Relaxed point defects in NaSr15Ir8Ta8O48 (I-4)

Each is one defect in a periodic cell, named by the atoms that it adds and removes. Nearby atoms may have rearranged, and its site needn't be the most stable one. Unless it was free, the lattice is the bulk crystal's, which may come from another functional.

One O vacancy (Ir8NaO47Sr15Ta8, net moment 0.9 μB), relaxed in r2SCAN:
79
Lattice="-11.2212 0 0 5.6106 5.6106 7.9821 0 22.4423 15.9642" pbc="T T T"
O -9.652 1.544 2.165
Sr -8.371 2.831 3.945
O -0.26 2.814 3.974
O -5.644 3.037 4.022
O -2.764 5.312 3.951
O -8.197 5.558 3.956
Sr -5.602 5.58 3.978
Sr -0.055 5.553 4.041
O -4.363 6.927 5.732
O -9.974 6.91 5.755
O -1.526 7.193 5.813
Ir -8.411 5.621 5.968
Ir -2.801 5.611 5.966
O -7.131 7.226 5.984
O -1.227 4.346 6.142
Ta -5.58 8.394 6.061
O 0.02 8.129 7.945
O -5.367 8.435 7.918
Sr -2.733 8.414 7.928
O -2.745 5.811 8.009
Sr 2.729 8.31 8.023
Sr -5.66 11.221 8.017
O -7.198 9.709 9.723
O -1.576 9.705 9.794
O 1.256 9.998 9.801
O -1.268 12.487 9.948
Ir -5.631 8.416 9.95
Ir -0.008 8.412 9.968
Ta -2.819 11.227 9.984
Ta 2.786 11.224 9.982
O -4.358 10.009 10.115
O -4.025 12.778 10.14
O -6.91 12.465 10.153
O 1.508 12.724 10.295
Ir -0.024 14.029 10.3
Sr -8.339 14.085 11.94
O -2.835 16.625 11.937
Sr -2.863 14.043 12.025
O -5.622 14.311 12.006
Sr -0.052 16.879 12.023
O 1.51 15.259 13.739
O -4.394 18.09 13.768
O 1.236 18.13 13.782
O -1.538 18.428 13.811
Ta -5.605 14.032 13.97
O -1.199 15.549 13.994
Ir -8.418 16.84 13.965
Ir -2.806 16.838 13.959
O -4.07 15.251 14.146
O -7.149 18.414 14.147
O 4.368 15.543 14.19
O -5.313 19.63 15.84
Sr -5.572 16.951 15.927
O 0.019 19.367 15.939
Sr -2.788 19.708 15.865
O 2.58 16.888 16.003
O -2.842 17.128 16.003
Sr 2.769 19.638 16.015
O -3.108 22.439 15.998
Na 0.021 22.375 15.974
Sr -5.651 22.341 16.07
O -1.29 23.661 17.749
O -1.62 20.871 17.818
O 1.282 21.197 17.785
O 4.064 20.904 17.916
Ta 2.764 22.45 17.941
Ir -0.009 19.642 17.96
Ta -2.786 22.433 17.953
O -6.897 23.671 18.105
O -4.055 23.954 18.126
O -4.346 21.185 18.249
O -2.524 22.465 19.924
Sr 0.029 22.503 19.853
Sr -2.842 25.188 20.032
O 1.536 26.489 21.734
Ta 0.003 25.251 21.944
Ta -5.61 25.288 21.979
O -4.051 26.46 22.07
O -6.839 26.788 22.15
